Relaxed structures from a DFT study of these cases:
- an O vacancy with added F near the interface of amorphous Al2O3 on β-Ga2O3(-201)
- an O vacancy near the interface of amorphous Al2O3 on β-Ga2O3(-201)

They can include metastable forms and reference structures, such as a clean host or a free molecule. Learned potentials proposed many of the starting structures, and made any amorphous part.

A periodic cell (Al48FGa60O161, charge +1), relaxed in r2SCAN:
270
Lattice="10.5862 0 0 0.3246 10.5813 0 0 0 25.3893" pbc="T T T"
Al 0.46 9.934 0.031
Ga 5.971 8.681 0.13
Ga 3.682 6.658 0.218
Ga 9.881 2.254 0.349
Ga 7.829 0.142 0.423
Ga 1.693 4.236 0.443
O 3.38 4.856 0.827
O 5.45 6.941 0.792
O 7.603 9.076 1.046
O 0.989 2.672 1.091
O 0.399 5.514 1.075
O 4.766 9.951 1.109
O 9.592 0.468 1.184
O 3.885 1.911 1.241
O 6.21 4.015 1.159
O 8.39 6.133 1.165
O 6.654 1.429 1.27
O 2.614 7.689 1.288
O 10.491 8.49 1.311
O 1.851 10.429 1.316
O 8.823 3.383 1.417
Ga 6.464 5.881 2.019
Ga 4.346 3.759 2.085
Ga 2.084 1.6 2.23
Ga 1.043 7.182 2.241
Ga 8.696 8.021 2.185
Ga 3.217 9.274 2.164
Ga 5.077 0.788 2.416
Ga 7.278 2.894 2.478
Ga 9.392 4.942 2.475
Ga 10.849 10.11 2.629
O 4.948 5.303 3.134
O 2.774 3.205 3.173
O 7.129 7.354 3.163
O 3.325 0.383 3.3
O 5.513 2.522 3.336
O 9.902 6.712 3.26
O 7.675 4.634 3.358
O 2.076 6.03 3.434
O 4.291 8.188 3.424
O 1.497 8.829 3.407
O 0.639 1.072 3.494
O 9.268 9.442 3.46
O 6.459 10.256 3.521
O 8.331 1.768 3.611
O 10.527 3.93 3.579
Ga 3.791 6.493 3.948
Ga 5.994 8.532 4.008
Ga 10.02 2.261 4.147
Ga 1.667 4.355 4.067
Ga 7.803 0.098 4.151
Ga 9.765 6.881 5.126
Ga 3.204 0.52 5.15
Ga 5.391 2.646 5.188
Ga 7.575 4.767 5.2
Ga 1.393 8.953 5.242
O 4.899 0.963 5.732
O 9.275 5.21 5.739
O 0.857 7.281 5.749
O 7.081 3.087 5.766
O 3.074 9.436 5.761
O 1.505 4.485 5.939
O 3.676 6.602 5.866
O 8.621 8.058 5.942
O 5.871 8.707 5.899
O 7.7 0.261 5.997
O 2.075 1.711 5.973
O 9.893 2.389 6.001
O 4.24 3.834 5.955
O 6.426 5.956 5.954
O 10.807 10.164 5.983
Ga 4.863 5.384 6.933
Ga 1.911 6.234 6.948
Ga 7.069 7.493 6.944
Ga 4.11 8.348 6.932
Ga 0.519 1.129 6.982
Ga 8.125 2.02 7
Ga 2.689 3.248 6.968
Ga 10.313 4.141 6.982
Ga 9.249 9.584 6.976
Ga 6.268 10.479 6.964
O 9.336 0.775 7.999
O 6.564 1.439 8.012
O 0.946 2.905 8.013
O 8.758 3.562 8.011
O 3.115 5.02 7.987
O 0.369 5.656 8.016
O 5.287 7.121 7.973
O 2.545 7.772 7.968
O 7.473 9.23 7.983
O 4.734 9.881 7.989
O 1.547 0.064 8.229
O 3.717 2.193 8.227
O 5.894 4.333 8.232
O 8.101 6.44 8.21
O 10.278 8.528 8.228
Ga 7.603 4.766 8.745
Ga 3.25 0.495 8.752
Ga 5.409 2.642 8.756
Ga 9.797 6.849 8.791
Ga 1.394 8.954 8.772
Ga 9.227 0.91 9.845
Ga 2.965 5.17 9.833
Ga 5.172 7.276 9.824
Ga 7.36 9.368 9.835
Ga 0.836 3.046 9.867
O 0.325 1.371 10.425
O 4.65 5.607 10.442
O 6.862 7.695 10.42
O 9.039 9.822 10.422
O 2.535 3.495 10.476
O 3.127 0.633 10.623
O 8.07 2.121 10.612
O 5.285 2.783 10.642
O 10.262 4.246 10.644
O 7.516 4.908 10.623
O 4.003 8.439 10.62
O 1.254 9.094 10.636
O 6.187 10.577 10.592
O 1.827 6.355 10.653
O 9.675 6.994 10.665
Ga 5.778 4.56 11.526
Ga 1.351 0.275 11.631
Ga 6.519 1.51 11.586
Ga 8.706 3.662 11.634
Ga 4.646 9.975 11.617
Ga 3.557 2.356 11.654
Ga 0.291 5.772 11.694
Ga 7.913 6.655 11.688
Ga 2.457 7.869 11.668
Ga 10.091 8.75 11.661
O 6.931 3.319 12.633
O 10.696 10.307 12.634
O 4.706 1.149 12.721
O 2.005 1.81 12.654
O 6.34 6.046 12.675
O 8.537 8.182 12.674
O 2.857 9.592 12.664
O 7.511 0.471 12.831
O 1.377 4.67 12.846
O 9.132 5.42 12.764
O 0.689 7.542 12.793
O 5.693 8.913 12.813
O 9.715 2.623 12.859
O 4.364 3.873 12.909
O 3.489 6.804 12.937
Ga 9.207 0.938 13.348
Ga 0.839 3.01 13.404
Ga 5.184 7.271 13.444
Ga 7.371 9.37 13.412
Ga 3.022 5.132 13.519
Al 5.921 3.427 14.055
Al 2.728 9.703 14.429
Al 4.561 1.124 14.549
Al 9.148 5.606 14.553
Al 0.544 7.673 14.612
O 6.128 1.862 14.903
O 4.381 10.084 14.923
O 1.253 0.237 15.142
F 8.804 3.98 15.101
O 10.761 6.013 15.118
O 9.061 1.021 15.179
O 0.721 2.901 15.231
O 5.489 4.625 15.248
O 2.14 8.224 15.182
O 7.232 9.543 15.242
O 2.805 5.03 15.309
O 7.966 6.679 15.289
O 5.322 7.403 15.293
O 3.473 2.306 15.375
O 9.944 8.778 15.396
Al 6.39 6.092 15.921
Al 1.818 1.693 16.02
Al 7.253 0.805 16.064
Al 3.96 3.901 16.203
Al 5.529 9.076 16.155
Al 10.454 10.37 16.177
Al 9.681 2.717 16.259
Al 8.416 8.354 16.443
Al 1.321 5.183 16.484
O 7.947 2.371 16.946
O 5.57 0.205 16.973
Al 2.318 8.323 16.998
O 0.079 1.373 17.139
O 10.474 4.176 17.206
O 8.664 10.27 17.221
O 6.717 8.124 17.336
O 3.93 9.063 17.271
O 6.921 5.261 17.366
O 1.469 6.799 17.36
O 2.616 4.202 17.499
O 0.999 9.467 17.456
O 2.565 1.037 17.556
O 5.06 3.531 17.693
O 9.274 7.22 17.695
Al 4.067 0.161 17.917
Al 6.957 3.425 18.047
Al 1.044 0.423 18.31
Al 8.194 5.95 18.357
Al 0.297 7.433 18.7
Al 7.781 0.509 18.839
Al 3.797 4.129 18.782
Al 10.197 4.109 18.943
O 8.442 4.258 18.968
O 6.632 1.908 19.115
Al 6.599 8.265 19.125
O 10.672 5.758 19.562
O 2.089 7.913 19.622
O 4.377 0.446 19.657
O 4.168 5.58 19.684
O 7.459 6.8 19.718
O 4.904 8.344 19.725
O 7.529 9.62 19.716
O 9.141 0.681 19.888
O 0.449 2.871 19.867
O 10.283 8.589 19.93
O 1.162 0.168 19.973
O 3.477 2.929 20.027
Al 3.588 7.187 20.146
Al 5.231 2.066 20.266
Al 1.925 3.062 20.835
Al 4.407 9.726 20.804
Al 10.517 1.27 20.92
Al 1.219 9.099 20.867
Al 9.046 9.596 20.888
O 5.814 3.719 20.955
Al 0.316 5.824 21.313
Al 5.028 5.299 21.35
Al 7.977 6.49 21.395
O 1.656 4.661 21.672
O 9.232 5.232 21.837
O 4.077 6.859 21.825
O 2.91 9.423 21.774
O 8.637 8.024 21.93
O 10.59 10.233 21.931
O 5.407 1.469 21.963
O 1.555 1.817 21.967
O 0.901 7.329 22.003
O 6.401 6.239 22.081
O 5.537 9.316 22.091
O 9.483 2.204 22.24
O 8.139 10.545 22.322
Al 6.156 0.065 22.755
Al 5.605 3.126 22.758
O 4.286 4.396 22.762
Al 5.478 7.642 22.838
Al 8.886 3.732 22.901
Al 9.252 0.644 23.227
Al 2.647 4.758 23.172
O 7.187 3.699 23.488
Al 3.101 9.406 23.566
Al 1.734 1.716 23.69
Al 0.978 7.367 23.739
Al 8.622 8.281 23.683
O 6.914 7.958 24
O 3.053 0.528 24.107
O 2.06 3.404 24.154
O 2.192 6.128 24.219
O 9.865 7.034 24.241
O 4.266 8.157 24.201
O 1.523 8.95 24.267
O 0.232 1.024 24.367
O 5.269 2.41 24.405
O 9.75 4.139 24.412
O 9.406 9.722 24.41
O 6.199 10.494 24.51
O 8.256 1.668 24.682
Al 4.488 0.967 25.149
Al 6.816 2.878 25.144
Al 9.582 5.651 25.299

A periodic cell (Al48FGa60O161, net moment 1 μB), relaxed in r2SCAN:
270
Lattice="10.5862 0 0 0.3246 10.5813 0 0 0 25.3893" pbc="T T T"
Al 0.467 9.924 0.035
Ga 5.973 8.676 0.129
Ga 3.686 6.649 0.227
Ga 7.834 0.14 0.425
Ga 9.882 2.246 0.352
Ga 1.697 4.227 0.447
O 3.388 4.847 0.808
O 5.455 6.936 0.779
O 7.612 9.069 1.026
O 0.99 2.66 1.074
O 6.208 4.014 1.148
O 0.408 5.509 1.062
O 4.767 9.95 1.092
O 9.594 0.465 1.175
O 6.655 1.433 1.247
O 3.886 1.907 1.23
O 8.394 6.129 1.153
O 2.61 7.691 1.272
O 10.494 8.49 1.301
O 1.851 10.425 1.307
O 8.81 3.385 1.391
Ga 6.462 5.878 2.021
Ga 4.346 3.757 2.085
Ga 2.082 1.597 2.23
Ga 1.044 7.184 2.245
Ga 8.695 8.02 2.186
Ga 3.215 9.271 2.166
Ga 5.068 0.79 2.42
Ga 7.273 2.896 2.478
Ga 9.384 4.944 2.476
Ga 10.846 10.11 2.633
O 4.942 5.306 3.12
O 7.125 7.357 3.149
O 2.764 3.209 3.151
O 3.319 0.381 3.292
O 5.508 2.522 3.325
O 7.667 4.636 3.348
O 9.899 6.714 3.25
O 2.078 6.027 3.419
O 4.291 8.184 3.408
O 1.495 8.829 3.402
O 9.262 9.444 3.449
O 0.633 1.075 3.483
O 6.461 10.252 3.498
O 8.331 1.762 3.588
O 10.526 3.924 3.559
Ga 3.789 6.492 3.958
Ga 5.991 8.531 4.014
Ga 1.664 4.356 4.07
Ga 7.797 0.099 4.156
Ga 10.013 2.262 4.152
Ga 9.751 6.89 5.125
Ga 3.191 0.529 5.151
Ga 5.376 2.655 5.187
Ga 7.557 4.777 5.2
Ga 1.38 8.96 5.245
O 4.893 0.967 5.716
O 7.072 3.09 5.75
O 9.262 5.214 5.726
O 0.846 7.286 5.742
O 3.063 9.442 5.754
O 4.218 3.849 5.93
O 1.487 4.494 5.934
O 6.405 5.973 5.935
O 3.66 6.615 5.864
O 8.606 8.067 5.942
O 5.859 8.721 5.897
O 7.686 0.27 5.995
O 2.058 1.723 5.961
O 9.869 2.396 5.998
O 10.792 10.176 5.977
Ga 4.848 5.391 6.929
Ga 7.05 7.5 6.947
Ga 4.096 8.361 6.938
Ga 0.503 1.141 6.982
Ga 8.104 2.035 7.01
Ga 2.677 3.259 6.966
Ga 10.289 4.151 6.982
Ga 1.897 6.241 6.953
Ga 9.233 9.597 6.979
Ga 6.251 10.492 6.97
O 9.317 0.784 8.007
O 6.548 1.45 8.015
O 0.917 2.906 7.996
O 8.734 3.576 8.022
O 3.102 5.029 7.981
O 0.351 5.664 8.015
O 5.276 7.134 7.967
O 2.529 7.784 7.969
O 7.459 9.241 7.985
O 4.716 9.897 7.992
O 1.53 0.082 8.238
O 3.711 2.205 8.218
O 5.879 4.338 8.213
O 8.075 6.444 8.219
O 10.263 8.543 8.23
Ga 3.236 0.515 8.764
Ga 5.398 2.657 8.778
Ga 7.571 4.774 8.781
Ga 9.776 6.862 8.781
Ga 1.381 8.969 8.776
Ga 0.788 3.055 9.843
Ga 2.966 5.17 9.837
Ga 5.153 7.281 9.82
Ga 7.341 9.386 9.836
Ga 9.195 0.918 9.853
O 2.476 3.497 10.433
O 4.649 5.62 10.44
O 6.838 7.715 10.429
O 9.02 9.829 10.446
O 0.285 1.389 10.454
O 5.855 0.007 10.617
O 3.107 0.661 10.639
O 10.215 4.242 10.649
O 3.994 8.46 10.624
O 1.242 9.11 10.649
O 8.043 2.117 10.657
O 5.283 2.793 10.654
O 7.462 4.909 10.663
O 1.821 6.354 10.673
O 9.658 7.01 10.661
Ga 1.346 0.295 11.633
Ga 6.47 1.536 11.628
Ga 8.66 3.668 11.63
Ga 4.633 9.999 11.616
Ga 3.519 2.428 11.662
Ga 5.681 4.555 11.662
Ga 0.258 5.779 11.662
Ga 7.873 6.659 11.664
Ga 2.449 7.89 11.658
Ga 10.078 8.755 11.669
O 4.721 1.19 12.716
O 1.973 1.825 12.677
O 6.897 3.324 12.718
O 4.137 3.966 12.697
O 9.103 5.454 12.747
O 6.327 6.073 12.715
O 8.526 8.174 12.693
O 2.866 9.625 12.678
O 10.697 10.311 12.659
O 0.675 7.557 12.802
O 5.67 8.94 12.848
O 7.498 0.486 12.876
O 9.643 2.666 12.95
O 1.268 4.707 12.887
O 3.448 6.866 12.963
Ga 9.206 0.932 13.355
Ga 0.803 3.021 13.405
Ga 2.956 5.165 13.449
Ga 5.156 7.285 13.448
Ga 7.363 9.371 13.409
Al 2.791 9.73 14.437
Al 4.647 1.217 14.504
Al 6.671 3.439 14.454
Al 9.102 5.714 14.495
Al 0.578 7.669 14.604
F 8.331 4.11 14.929
O 6.261 1.81 15
O 4.435 10.174 14.952
O 10.721 6.005 15.124
O 1.302 0.237 15.185
O 9.121 1 15.216
O 5.599 4.609 15.233
O 2.174 8.238 15.175
O 0.723 2.885 15.26
O 2.828 5.052 15.268
O 7.97 6.761 15.318
O 5.301 7.423 15.309
O 7.269 9.531 15.263
O 3.528 2.33 15.362
O 9.987 8.769 15.417
Al 1.91 1.705 16.01
Al 6.397 6.16 15.964
Al 7.307 0.723 16.106
Al 4.025 3.931 16.118
Al 5.554 9.091 16.151
Al 10.539 10.341 16.174
Al 9.769 2.604 16.357
Al 8.445 8.336 16.438
Al 1.343 5.16 16.45
O 8.004 2.421 16.92
O 5.639 0.158 17.045
Al 2.361 8.291 16.979
O 0.116 1.319 17.201
O 10.457 4.154 17.194
O 1.499 6.772 17.341
O 6.729 8.08 17.337
O 3.956 9.057 17.267
O 8.691 10.259 17.26
O 2.638 4.171 17.443
O 6.967 5.266 17.367
O 1.049 9.427 17.471
O 2.618 1.033 17.559
O 5.099 3.542 17.663
O 9.306 7.218 17.703
Al 4.109 0.143 17.926
Al 6.991 3.435 18.061
Al 1.118 0.379 18.319
Al 8.229 5.953 18.371
Al 3.811 4.11 18.737
Al 0.335 7.436 18.693
Al 7.788 0.475 18.871
Al 10.213 4.107 18.948
O 8.462 4.259 18.991
O 6.66 1.902 19.1
Al 6.609 8.247 19.125
O 10.698 5.751 19.553
O 2.099 7.89 19.618
O 4.397 0.435 19.666
O 4.176 5.56 19.658
O 7.476 6.791 19.726
O 4.91 8.332 19.713
O 7.537 9.594 19.733
O 9.149 0.665 19.908
O 0.47 2.865 19.859
O 10.3 8.577 19.934
O 1.185 0.148 19.984
O 3.493 2.921 19.997
Al 3.601 7.167 20.133
Al 5.249 2.06 20.259
Al 1.947 3.058 20.828
Al 4.421 9.708 20.806
Al 10.536 1.256 20.923
O 5.833 3.708 20.939
Al 1.231 9.077 20.883
Al 9.066 9.579 20.905
Al 5.039 5.283 21.335
Al 0.332 5.819 21.31
Al 7.991 6.481 21.405
O 1.673 4.656 21.663
O 9.249 5.223 21.827
O 4.092 6.841 21.807
O 2.926 9.406 21.774
O 8.653 8.013 21.939
O 10.61 10.22 21.934
O 5.431 1.46 21.951
O 1.575 1.812 21.96
O 0.914 7.327 21.999
O 6.41 6.223 22.077
O 5.562 9.3 22.077
O 9.501 2.194 22.233
O 8.155 10.537 22.317
Al 6.171 0.053 22.75
O 4.293 4.375 22.738
Al 5.62 3.114 22.757
Al 5.488 7.63 22.837
Al 8.899 3.72 22.898
Al 9.264 0.637 23.233
Al 2.66 4.747 23.172
O 7.199 3.689 23.479
Al 3.109 9.4 23.571
Al 1.743 1.709 23.689
Al 0.988 7.359 23.741
Al 8.631 8.269 23.697
O 6.921 7.946 23.995
O 3.063 0.522 24.097
O 2.069 3.397 24.148
O 2.205 6.125 24.201
O 9.875 7.021 24.236
O 4.275 8.152 24.184
O 1.529 8.943 24.26
O 0.241 1.014 24.357
O 5.281 2.399 24.395
O 9.764 4.136 24.397
O 9.418 9.712 24.404
O 6.204 10.484 24.496
O 8.266 1.656 24.665
Al 4.498 0.957 25.151
Al 6.824 2.869 25.151
Al 9.59 5.639 25.299

A periodic cell (Al48FGa60O161, charge +1), relaxed in r2SCAN:
270
Lattice="10.5862 0 0 0.3246 10.5813 0 0 0 25.3893" pbc="T T T"
Al 0.462 9.926 0.033
Ga 5.97 8.674 0.129
Ga 3.68 6.652 0.223
Ga 7.829 0.138 0.426
Ga 9.879 2.25 0.35
Ga 1.69 4.231 0.439
O 3.378 4.85 0.822
O 5.448 6.937 0.792
O 7.603 9.07 1.041
O 0.985 2.668 1.085
O 0.399 5.51 1.074
O 4.762 9.947 1.104
O 9.591 0.465 1.182
O 3.881 1.907 1.237
O 6.204 4.012 1.156
O 8.387 6.129 1.164
O 6.649 1.428 1.262
O 2.609 7.687 1.285
O 10.487 8.487 1.312
O 1.848 10.424 1.316
O 8.813 3.381 1.41
Ga 6.458 5.877 2.023
Ga 4.34 3.756 2.086
Ga 2.077 1.597 2.23
Ga 1.038 7.18 2.244
Ga 8.691 8.018 2.188
Ga 3.212 9.271 2.166
Ga 5.067 0.788 2.417
Ga 7.269 2.893 2.478
Ga 9.382 4.941 2.478
Ga 10.842 10.108 2.632
O 4.939 5.303 3.132
O 2.764 3.204 3.167
O 7.122 7.354 3.162
O 3.316 0.382 3.298
O 5.504 2.522 3.332
O 9.893 6.711 3.26
O 7.664 4.634 3.355
O 2.069 6.028 3.432
O 4.284 8.186 3.421
O 1.488 8.828 3.409
O 0.629 1.072 3.492
O 9.259 9.442 3.461
O 6.452 10.254 3.513
O 8.323 1.764 3.602
O 10.519 3.927 3.575
Ga 3.782 6.492 3.952
Ga 5.986 8.532 4.011
Ga 10.008 2.26 4.148
Ga 1.659 4.353 4.068
Ga 7.793 0.098 4.154
Ga 9.747 6.888 5.127
Ga 3.187 0.528 5.15
Ga 5.372 2.653 5.187
Ga 7.553 4.774 5.201
Ga 1.375 8.959 5.246
O 4.885 0.968 5.724
O 9.255 5.216 5.733
O 0.839 7.287 5.749
O 7.065 3.091 5.757
O 3.057 9.443 5.76
O 4.217 3.846 5.939
O 1.486 4.491 5.936
O 6.403 5.968 5.943
O 3.657 6.612 5.864
O 8.603 8.062 5.948
O 5.855 8.718 5.898
O 7.682 0.267 5.997
O 2.056 1.719 5.968
O 9.866 2.394 5.999
O 10.789 10.172 5.984
Ga 4.844 5.389 6.931
Ga 1.894 6.239 6.95
Ga 7.046 7.498 6.948
Ga 4.092 8.359 6.934
Ga 0.499 1.139 6.983
Ga 8.101 2.032 7.006
Ga 2.673 3.257 6.967
Ga 10.285 4.148 6.979
Ga 9.227 9.596 6.98
Ga 6.247 10.49 6.967
O 9.311 0.784 8.007
O 6.544 1.448 8.013
O 0.912 2.906 7.996
O 8.729 3.575 8.019
O 3.097 5.029 7.981
O 0.346 5.662 8.013
O 5.269 7.133 7.967
O 2.524 7.782 7.966
O 7.454 9.24 7.985
O 4.712 9.895 7.989
O 1.528 0.079 8.236
O 3.708 2.202 8.216
O 5.877 4.334 8.212
O 8.072 6.441 8.217
O 10.26 8.54 8.227
Ga 3.233 0.513 8.759
Ga 5.395 2.654 8.775
Ga 7.567 4.771 8.777
Ga 9.772 6.859 8.776
Ga 1.376 8.968 8.77
Ga 0.783 3.052 9.844
Ga 2.962 5.168 9.838
Ga 5.148 7.279 9.82
Ga 7.336 9.385 9.836
Ga 9.19 0.916 9.854
O 0.283 1.385 10.441
O 2.474 3.493 10.42
O 4.648 5.615 10.428
O 6.836 7.711 10.415
O 9.018 9.825 10.432
O 5.85 0.006 10.607
O 3.105 0.657 10.63
O 8.037 2.117 10.647
O 5.281 2.789 10.645
O 10.21 4.241 10.639
O 3.989 8.459 10.614
O 1.239 9.105 10.639
O 7.46 4.905 10.654
O 1.816 6.353 10.662
O 9.656 7.006 10.65
Ga 1.342 0.293 11.628
Ga 6.466 1.534 11.628
Ga 8.656 3.666 11.628
Ga 4.629 9.997 11.615
Ga 3.515 2.425 11.656
Ga 5.677 4.553 11.658
Ga 0.254 5.778 11.66
Ga 7.869 6.657 11.658
Ga 2.444 7.888 11.655
Ga 10.074 8.753 11.663
O 10.69 10.311 12.641
O 4.716 1.188 12.707
O 1.965 1.827 12.658
O 6.893 3.323 12.71
O 4.129 3.967 12.678
O 9.099 5.452 12.736
O 6.32 6.074 12.696
O 8.519 8.175 12.675
O 2.861 9.622 12.668
O 0.672 7.554 12.792
O 5.672 8.933 12.831
O 7.5 0.478 12.859
O 9.644 2.658 12.933
O 1.269 4.7 12.871
O 3.448 6.859 12.947
Ga 9.204 0.928 13.356
Ga 0.8 3.019 13.404
Ga 2.952 5.163 13.447
Ga 5.153 7.284 13.445
Ga 7.359 9.368 13.409
Al 2.788 9.726 14.434
Al 4.644 1.213 14.502
Al 6.672 3.435 14.453
Al 9.098 5.709 14.491
Al 0.575 7.664 14.603
F 8.332 4.106 14.915
O 4.435 10.166 14.936
O 6.26 1.804 14.985
O 10.719 5.999 15.11
O 1.299 0.238 15.17
O 9.119 0.995 15.208
O 5.596 4.609 15.221
O 2.172 8.233 15.167
O 0.719 2.883 15.251
O 2.825 5.048 15.26
O 7.964 6.76 15.303
O 5.299 7.42 15.298
O 7.266 9.529 15.256
O 3.522 2.327 15.351
O 9.984 8.766 15.407
Al 1.904 1.701 16.008
Al 6.396 6.159 15.962
Al 7.301 0.722 16.107
Al 4.023 3.926 16.115
Al 5.549 9.088 16.149
Al 10.535 10.337 16.172
Al 9.766 2.604 16.357
Al 8.443 8.334 16.438
Al 1.341 5.156 16.451
O 7.998 2.42 16.907
O 5.634 0.158 17.034
Al 2.358 8.289 16.977
O 0.118 1.318 17.192
O 10.456 4.15 17.19
O 1.493 6.77 17.334
O 6.723 8.075 17.33
O 3.955 9.056 17.259
O 8.689 10.256 17.255
O 2.637 4.168 17.436
O 6.969 5.262 17.358
O 1.048 9.428 17.463
O 2.617 1.029 17.554
O 5.096 3.542 17.655
O 9.303 7.214 17.697
Al 4.108 0.141 17.925
Al 6.988 3.431 18.057
Al 1.117 0.377 18.317
Al 8.227 5.947 18.369
Al 3.809 4.107 18.734
Al 0.331 7.429 18.694
Al 7.782 0.47 18.873
Al 10.21 4.101 18.947
O 8.458 4.252 18.985
O 6.655 1.898 19.094
Al 6.603 8.239 19.123
O 10.691 5.746 19.551
O 2.095 7.886 19.613
O 4.395 0.429 19.666
O 4.172 5.556 19.657
O 7.473 6.785 19.722
O 4.906 8.327 19.714
O 7.531 9.587 19.731
O 9.141 0.66 19.912
O 0.466 2.859 19.857
O 10.296 8.573 19.932
O 1.179 0.144 19.981
O 3.49 2.916 19.993
Al 3.596 7.162 20.133
Al 5.247 2.055 20.259
Al 1.944 3.052 20.824
Al 4.416 9.704 20.807
Al 10.53 1.253 20.922
O 5.829 3.703 20.941
Al 1.228 9.074 20.879
Al 9.061 9.572 20.904
Al 5.035 5.279 21.334
Al 0.328 5.813 21.308
Al 7.986 6.474 21.403
O 1.669 4.65 21.661
O 9.246 5.219 21.831
O 4.085 6.837 21.809
O 2.92 9.401 21.774
O 8.648 8.007 21.938
O 10.605 10.216 21.937
O 5.426 1.456 21.955
O 1.57 1.809 21.959
O 0.911 7.319 22.001
O 6.406 6.22 22.077
O 5.55 9.296 22.086
O 9.496 2.191 22.24
O 8.148 10.526 22.326
O 4.29 4.373 22.742
Al 6.164 0.049 22.754
Al 5.616 3.111 22.755
Al 5.483 7.623 22.837
Al 8.895 3.718 22.901
Al 9.259 0.632 23.232
Al 2.655 4.744 23.168
O 7.194 3.688 23.484
Al 3.104 9.395 23.569
Al 1.738 1.706 23.686
Al 0.981 7.356 23.741
Al 8.625 8.271 23.692
O 6.916 7.943 24
O 3.057 0.517 24.102
O 2.063 3.395 24.15
O 2.196 6.116 24.212
O 9.869 7.022 24.241
O 4.267 8.142 24.194
O 1.525 8.938 24.267
O 0.237 1.014 24.364
O 5.274 2.399 24.399
O 9.756 4.131 24.412
O 9.412 9.711 24.412
O 6.198 10.481 24.505
O 8.259 1.659 24.678
Al 4.489 0.958 25.149
Al 6.817 2.87 25.146
Al 9.582 5.641 25.302
